Relaxed crystal structures

SrYb4Si5O17 (P21/m), relaxed in r2SCAN:
{"group": "P2_1/m", "cell": {"a": 5.475, "b": 19.484, "c": 6.789, "beta": 106.47}, "sites": [["Sr", "2e", 0.2474, 0.25, 0.2724], ["Yb", "4f", 0.3008, 0.0398, 0.615], ["Yb", "4f", 0.35, 0.6587, 0.0259], ["Si", "2e", 0.0685, 0.25, 0.7668], ["Si", "4f", 0.1981, 0.0619, 0.0956], ["Si", "4f", 0.23, 0.6354, 0.5033], ["O", "2a", 0, 0, 0], ["O", "2e", 0.3601, 0.25, 0.9129], ["O", "2e", 0.8692, 0.25, 0.9043], ["O", "4f", 0.0239, 0.1832, 0.6141], ["O", "4f", 0.0461, 0.131, 0.1176], ["O", "4f", 0.1027, 0.5621, 0.5297], ["O", "4f", 0.3701, 0.0744, 0.937], ["O", "4f", 0.3779, 0.034, 0.3143], ["O", "4f", 0.3768, 0.6734, 0.7141], ["O", "4f", 0.4136, 0.6291, 0.3521]]}

Na2SrSiO4 (P213), relaxed in r2SCAN:
{"group": "P2_13", "cell": {"a": 7.679}, "sites": [["Sr", "4a", 0.9671, 0.9671, 0.9671], ["Na", "4a", 0.4982, 0.4982, 0.4982], ["Na", "4a", 0.7333, 0.7333, 0.7333], ["Si", "4a", 0.264, 0.264, 0.264], ["O", "4a", 0.1432, 0.1432, 0.1432], ["O", "12b", 0.4704, 0.2445, 0.2099]]}

Sr3Sc2Si3O12 (Ia-3d), relaxed in r2SCAN:
{"group": "Ia-3d", "cell": {"a": 12.549}, "sites": [["Sr", "24c", 0.125, 0, 0.25], ["Sc", "16a", 0, 0, 0], ["Si", "24d", 0.375, 0, 0.25], ["O", "96h", 0.0437, 0.0454, 0.6569]]}

Sr3Y2Si3O12 (Ia-3d), relaxed in r2SCAN:
{"group": "Ia-3d", "cell": {"a": 12.849}, "sites": [["Sr", "24c", 0.125, 0, 0.25], ["Y", "16a", 0, 0, 0], ["Si", "24d", 0.375, 0, 0.25], ["O", "96h", 0.0447, 0.0492, 0.6623]]}

Sr3Fe2Si3O12 (Ia-3d), relaxed in r2SCAN:
{"group": "Ia-3d", "cell": {"a": 12.374}, "sites": [["Sr", "24c", 0.125, 0, 0.25], ["Fe", "16a", 0, 0, 0], ["Si", "24d", 0.375, 0, 0.25], ["O", "96h", 0.0432, 0.0443, 0.6541]]}

Sr3In2Si3O12 (Ia-3d), relaxed in r2SCAN:
{"group": "Ia-3d", "cell": {"a": 12.633}, "sites": [["Sr", "24c", 0.125, 0, 0.25], ["In", "16a", 0, 0, 0], ["Si", "24d", 0.375, 0, 0.25], ["O", "96h", 0.0439, 0.048, 0.6594]]}

Sr3Sm2Si3O12 (Ia-3d), relaxed in r2SCAN:
{"group": "Ia-3d", "cell": {"a": 12.977}, "sites": [["Sr", "24c", 0.125, 0, 0.25], ["Sm", "16a", 0, 0, 0], ["Si", "24d", 0.375, 0, 0.25], ["O", "96h", 0.0452, 0.0512, 0.6648]]}

Sr3Tb2Si3O12 (Ia-3d), relaxed in r2SCAN:
{"group": "Ia-3d", "cell": {"a": 12.878}, "sites": [["Sr", "24c", 0.125, 0, 0.25], ["Tb", "16a", 0, 0, 0], ["Si", "24d", 0.375, 0, 0.25], ["O", "96h", 0.0448, 0.0497, 0.6629]]}

Sr3Tb2Si3O12 (Ia-3d), relaxed in HSE06:
{"group": "Ia-3d", "cell": {"a": 12.884}, "sites": [["Sr", "24c", 0.125, 0, 0.25], ["Tb", "16a", 0, 0, 0], ["Si", "24d", 0.375, 0, 0.25], ["O", "96h", 0.0447, 0.0492, 0.663]]}

Sr2SiO4 (Fd-3m), relaxed in r2SCAN:
{"group": "Fd-3m", "origin": 2, "cell": {"a": 9.215}, "sites": [["Si", "8a", 0.125, 0.125, 0.125], ["Sr", "16d", 0.5, 0.5, 0.5], ["O", "32e", 0.2299, 0.2299, 0.2299]]}

Sr3Rh2Si3O12 (Ia-3d), relaxed in r2SCAN:
{"group": "Ia-3d", "cell": {"a": 12.392}, "sites": [["Sr", "24c", 0.125, 0, 0.25], ["Rh", "16a", 0, 0, 0], ["Si", "24d", 0.375, 0, 0.25], ["O", "96h", 0.0438, 0.0453, 0.6551]]}

Sr3Bi2Si3O12 (Ia-3d), relaxed in r2SCAN:
{"group": "Ia-3d", "cell": {"a": 13.008}, "sites": [["Sr", "24c", 0.125, 0, 0.25], ["Bi", "16a", 0, 0, 0], ["Si", "24d", 0.375, 0, 0.25], ["O", "96h", 0.0455, 0.0539, 0.6667]]}

BaSrSiO4 (Pnma), relaxed in r2SCAN:
{"group": "Pmcn", "cell": {"a": 5.728, "b": 9.833, "c": 7.341}, "sites": [["Ba", "4c", 0.25, 0.0867, 0.1587], ["Sr", "4c", 0.25, 0.6962, 0.9987], ["Si", "4c", 0.25, 0.4197, 0.2229], ["O", "4c", 0.25, 0.4281, 0.0027], ["O", "4c", 0.25, 0.5731, 0.3132], ["O", "8d", 0.0161, 0.3403, 0.2946]]}

SrTiSiO5 (C2/c), relaxed in r2SCAN:
{"group": "C2/c", "cell": {"a": 6.701, "b": 8.917, "c": 7.114, "beta": 113.64}, "sites": [["Sr", "4e", 0, 0.1686, 0.25], ["Ti", "4b", 0.5, 0, 0.5], ["Si", "4e", 0, 0.1858, 0.75], ["O", "4e", 0.5, 0.0611, 0.75], ["O", "8f", 0.1892, 0.0738, 0.9047], ["O", "8f", 0.4071, 0.2091, 0.3867]]}

Sr3Tb2Si3O12 (Pnma), relaxed in r2SCAN:
{"group": "Pnma", "cell": {"a": 6.563, "b": 16.238, "c": 10.26}, "sites": [["Sr", "4c", 0.001, 0.25, 0.156], ["Sr", "8d", 0.1728, 0.8872, 0.1685], ["Tb", "8d", 0.3776, 0.0929, 0.0825], ["Si", "8d", 0.3504, 0.0632, 0.3711], ["Si", "4c", 0.0197, 0.25, 0.5518], ["O", "4c", 0.2677, 0.25, 0.5527], ["O", "4c", -0.0957, 0.25, 0.4088], ["O", "8d", 0.9473, 0.1632, 0.6183], ["O", "8d", 0.4156, 0.9961, 0.2616], ["O", "8d", 0.1851, 0.0299, 0.4773], ["O", "8d", 0.239, 0.137, 0.2876], ["O", "8d", 0.5385, 0.1029, 0.4548]]}

Sr3Tb2Si3O12 (Pnma), relaxed in r2SCAN:
{"group": "Pnma", "cell": {"a": 6.763, "b": 16.148, "c": 10.237}, "sites": [["Sr", "4c", 0.013, 0.25, 0.1555], ["Tb", "8d", 0.161, 0.892, 0.161], ["Sr", "8d", 0.3795, 0.098, 0.0715], ["Si", "8d", 0.3459, 0.0672, 0.3767], ["Si", "4c", 0.05, 0.25, 0.5907], ["O", "4c", 0.293, 0.25, 0.5797], ["O", "4c", 0.9203, 0.25, 0.4576], ["O", "8d", 1.0062, 0.1638, 0.6704], ["O", "8d", 0.4051, 0.988, 0.2836], ["O", "8d", 0.194, 0.0393, 0.4919], ["O", "8d", 0.2488, 0.1405, 0.2877], ["O", "8d", 0.5208, 0.1098, 0.4663]]}
